Relaxed structures: P4/mmm TiAl(101) on Fm-3m BaSe(100)

10 cells of TiAl(101) on 6 of BaSe(100), with [1-3-1] along [011]; the film is strained by −1.1% and −4.4% in the plane and +1.2% along its normal. The learned potential PET-MAD placed the film on the substrate, for up to three pairs of terminations. DFT then relaxed up to 6 Å on each side of the interface, with the rest of the substrate held and the rest of the film rigid, and the same atoms of each slab alone.

The interface (50 Al, 36 Ba, 36 Se and 50 Ti atoms), relaxed in r2SCAN+rVV10:
172
Lattice="-9.3468 0 0 -4.6734 -14.0203 0 0 0 43.2" pbc="T T F"
Se -9.345 -14.015 7.141
Se -4.672 -14.015 7.141
Se -9.345 -9.342 7.141
Se -4.672 -9.342 7.141
Se -9.345 -4.668 7.141
Se -4.672 -4.668 7.141
Ba -11.681 -11.68 7.163
Ba -7.008 -11.68 7.163
Ba -11.681 -7.006 7.163
Ba -7.008 -7.006 7.163
Ba -7.008 -2.333 7.163
Ba -2.334 -2.333 7.163
Ba -14.017 -14.015 10.393
Ba -9.344 -14.015 10.393
Se -11.682 -11.677 10.398
Se -7.008 -11.677 10.398
Ba -9.344 -9.342 10.393
Ba -4.67 -9.342 10.393
Se -7.008 -7.004 10.398
Se -2.335 -7.004 10.398
Ba -9.344 -4.668 10.393
Ba -4.67 -4.668 10.393
Se -7.008 -2.33 10.398
Se -2.335 -2.33 10.398
Ba -11.684 -11.684 13.713
Ba -7.01 -11.684 13.713
Se -9.347 -9.347 13.713
Se -4.673 -9.347 13.713
Ba -7.01 -7.01 13.713
Ba -2.337 -7.01 13.713
Se -9.347 -4.673 13.713
Se -4.673 -4.673 13.713
Ba -7.01 -2.337 13.713
Ba -2.337 -2.337 13.713
Se -4.673 0 13.713
Se 0 0 13.713
Se -11.684 -11.684 17.018
Se -7.01 -11.684 17.018
Ba -9.347 -9.347 17.018
Ba -4.673 -9.347 17.018
Se -7.01 -7.01 17.018
Se -2.337 -7.01 17.018
Ba -9.347 -4.673 17.018
Ba -4.673 -4.673 17.018
Se -7.01 -2.337 17.018
Se -2.337 -2.337 17.018
Ba -4.673 0 17.018
Ba 0 0 17.018
Se -9.357 -9.373 20.246
Ba -7.019 -6.994 20.22
Se -4.644 -4.634 20.235
Se -9.302 -13.997 20.314
Ba -6.998 -11.639 20.277
Se -4.662 -9.37 20.316
Ba -11.671 -6.983 20.3
Se -9.356 -4.607 20.333
Ba -11.703 -11.695 20.368
Ba -6.998 -2.331 20.409
Ba -2.33 -2.332 20.357
Se -0.039 -0.001 20.457
Se -7.017 -7.03 23.281
Ba -9.489 -9.145 23.485
Ba -4.689 -4.83 23.465
Ba -9.284 -13.914 23.576
Se -11.648 -11.755 23.648
Se -2.299 -6.884 23.584
Ba -4.629 -9.195 23.669
Ba -9.23 -4.705 23.725
Se -6.748 -2.471 23.879
Ba -9.231 -0.044 23.868
Se -2.561 -2.299 24.196
Se -7.317 -11.163 24.442
Ti -11.511 -6.788 26.248
Al -6.822 -6.729 26.207
Ti -11.48 -12.284 26.336
Ti -4.46 -2.534 26.501
Al -6.767 -12.482 26.602
Ti -9.112 -10.94 26.644
Al -2.129 -4.048 26.639
Ti -6.796 -3.865 26.598
Ti -2.173 -1.175 26.649
Al -6.83 -1.033 26.624
Al -4.474 -10.962 26.736
Al -11.5 -9.522 26.666
Ti -6.817 -9.543 26.696
Al -9.145 -8.117 26.704
Al -4.5 -5.365 26.708
Al -9.153 -2.541 26.703
Al -9.182 -13.752 26.769
Ti -13.798 -13.757 26.95
Ti -4.502 -8.165 26.884
Ti -9.134 -5.334 26.882
Al -10.772 -10.897 28.922
Al -6.085 -2.477 28.929
Al -6.115 -13.771 29.047
Ti -10.798 -13.667 29.026
Al -13.093 -12.3 29.029
Ti -8.431 -12.344 28.994
Ti -6.1 -10.972 28.969
Al -8.453 -9.534 28.989
Ti -10.782 -8.098 28.975
Al -6.11 -8.132 29.028
Ti -8.414 -6.736 29.045
Al -3.753 -6.692 28.99
Al -10.796 -5.331 28.99
Ti -6.099 -5.321 28.983
Al -8.418 -3.911 29.023
Ti -3.787 -3.885 29.013
Ti -1.435 -2.569 28.974
Al -3.787 -1.114 28.975
Ti -3.764 -9.5 29.092
Ti -8.409 -1.132 29.073
Al -12.39 -13.716 31.339
Ti -7.717 -13.716 31.339
Al -10.053 -12.314 31.339
Ti -5.38 -12.314 31.339
Ti -12.39 -10.912 31.339
Al -7.717 -10.912 31.339
Ti -10.053 -9.509 31.339
Al -5.38 -9.509 31.339
Ti -7.717 -8.107 31.339
Al -3.043 -8.107 31.339
Al -10.053 -6.705 31.339
Ti -5.38 -6.705 31.339
Al -7.717 -5.303 31.339
Ti -3.043 -5.303 31.339
Ti -10.053 -3.901 31.339
Al -5.38 -3.901 31.339
Ti -7.717 -2.499 31.339
Al -3.043 -2.499 31.339
Ti -5.38 -1.097 31.339
Al -0.707 -1.097 31.339
Ti -4.648 -13.71 33.648
Ti -11.658 -12.308 33.648
Ti -9.321 -10.906 33.648
Ti -6.985 -9.504 33.648
Ti -4.648 -8.102 33.648
Ti -2.311 -6.7 33.648
Ti -9.321 -5.298 33.648
Ti -6.985 -3.896 33.648
Ti -4.648 -2.494 33.648
Ti -2.311 -1.092 33.648
Al -9.325 -13.711 33.672
Al -6.988 -12.309 33.672
Al -4.651 -10.907 33.672
Al -11.661 -9.505 33.672
Al -9.325 -8.103 33.672
Al -6.988 -6.701 33.672
Al -4.651 -5.299 33.672
Al -2.314 -3.897 33.672
Al -9.325 -2.495 33.672
Al -6.988 -1.093 33.672
Ti -10.947 -13.715 35.957
Ti -8.611 -12.313 35.957
Ti -6.274 -10.911 35.957
Ti -3.937 -9.509 35.957
Ti -10.947 -8.107 35.957
Ti -8.611 -6.705 35.957
Ti -6.274 -5.303 35.957
Ti -3.937 -3.901 35.957
Ti -1.601 -2.499 35.957
Ti -8.611 -1.097 35.957
Al -6.268 -13.697 36.089
Al -13.278 -12.295 36.089
Al -10.941 -10.893 36.089
Al -8.605 -9.491 36.089
Al -6.268 -8.089 36.089
Al -3.931 -6.687 36.089
Al -10.941 -5.285 36.089
Al -8.605 -3.883 36.089
Al -6.268 -2.481 36.089
Al -3.931 -1.079 36.089

The strained slab of P4/mmm TiAl(101) alone (50 Al and 50 Ti atoms), relaxed in r2SCAN+rVV10:
100
Lattice="-9.3468 0 0 -4.6734 -14.0203 0 0 0 23.04" pbc="T T F"
Al -9.154 -13.724 6.777
Al -6.818 -12.323 6.776
Al -4.481 -10.92 6.777
Al -11.491 -9.518 6.777
Al -9.154 -8.116 6.777
Al -6.818 -6.714 6.777
Al -4.481 -5.312 6.777
Al -2.144 -3.91 6.777
Al -9.154 -2.508 6.777
Al -6.817 -1.106 6.777
Ti -13.824 -13.703 6.923
Ti -11.487 -12.301 6.923
Ti -9.15 -10.899 6.923
Ti -6.813 -9.497 6.923
Ti -4.477 -8.095 6.923
Ti -11.487 -6.693 6.923
Ti -9.15 -5.291 6.923
Ti -6.813 -3.888 6.923
Ti -4.477 -2.487 6.923
Ti -2.14 -1.085 6.923
Ti -10.764 -13.705 9.195
Al -6.093 -13.696 9.186
Al -13.104 -12.294 9.186
Ti -8.428 -12.303 9.195
Al -10.767 -10.892 9.186
Ti -6.091 -10.901 9.195
Al -8.43 -9.489 9.186
Ti -3.754 -9.499 9.195
Ti -10.764 -8.097 9.195
Al -6.093 -8.088 9.186
Ti -8.428 -6.695 9.195
Al -3.757 -6.686 9.186
Al -10.767 -5.284 9.186
Ti -6.091 -5.293 9.195
Al -8.43 -3.882 9.186
Ti -3.754 -3.891 9.195
Al -6.093 -2.479 9.186
Ti -1.417 -2.489 9.195
Ti -8.427 -1.087 9.195
Al -3.757 -1.077 9.186
Al -12.38 -13.69 11.52
Ti -7.706 -13.69 11.52
Al -10.043 -12.288 11.52
Ti -5.37 -12.288 11.52
Ti -12.38 -10.886 11.52
Al -7.706 -10.886 11.52
Ti -10.043 -9.484 11.52
Al -5.37 -9.484 11.52
Ti -7.706 -8.082 11.52
Al -3.033 -8.082 11.52
Al -10.043 -6.68 11.52
Ti -5.37 -6.68 11.52
Al -7.706 -5.278 11.52
Ti -3.033 -5.278 11.52
Ti -10.043 -3.876 11.52
Al -5.37 -3.876 11.52
Ti -7.706 -2.474 11.52
Al -3.033 -2.474 11.52
Ti -5.37 -1.072 11.52
Al -0.696 -1.072 11.52
Ti -4.638 -13.685 13.83
Ti -11.648 -12.283 13.83
Ti -9.311 -10.881 13.83
Ti -6.974 -9.479 13.83
Ti -4.638 -8.076 13.83
Ti -2.301 -6.675 13.83
Ti -9.311 -5.273 13.83
Ti -6.975 -3.87 13.83
Ti -4.638 -2.468 13.83
Ti -2.301 -1.066 13.83
Al -9.314 -13.686 13.853
Al -6.978 -12.284 13.853
Al -4.641 -10.882 13.853
Al -11.651 -9.48 13.853
Al -9.314 -8.078 13.853
Al -6.978 -6.676 13.853
Al -4.641 -5.274 13.853
Al -2.304 -3.872 13.853
Al -9.314 -2.47 13.853
Al -6.978 -1.068 13.853
Ti -10.937 -13.69 16.139
Ti -8.601 -12.288 16.139
Ti -6.264 -10.886 16.139
Ti -3.927 -9.484 16.139
Ti -10.937 -8.082 16.139
Ti -8.601 -6.68 16.139
Ti -6.264 -5.278 16.139
Ti -3.927 -3.876 16.139
Ti -1.59 -2.474 16.139
Ti -8.601 -1.072 16.139
Al -6.258 -13.672 16.27
Al -13.268 -12.27 16.27
Al -10.931 -10.868 16.27
Al -8.594 -9.466 16.27
Al -6.258 -8.064 16.27
Al -3.921 -6.662 16.27
Al -10.931 -5.26 16.27
Al -8.594 -3.858 16.27
Al -6.258 -2.456 16.27
Al -3.921 -1.054 16.27
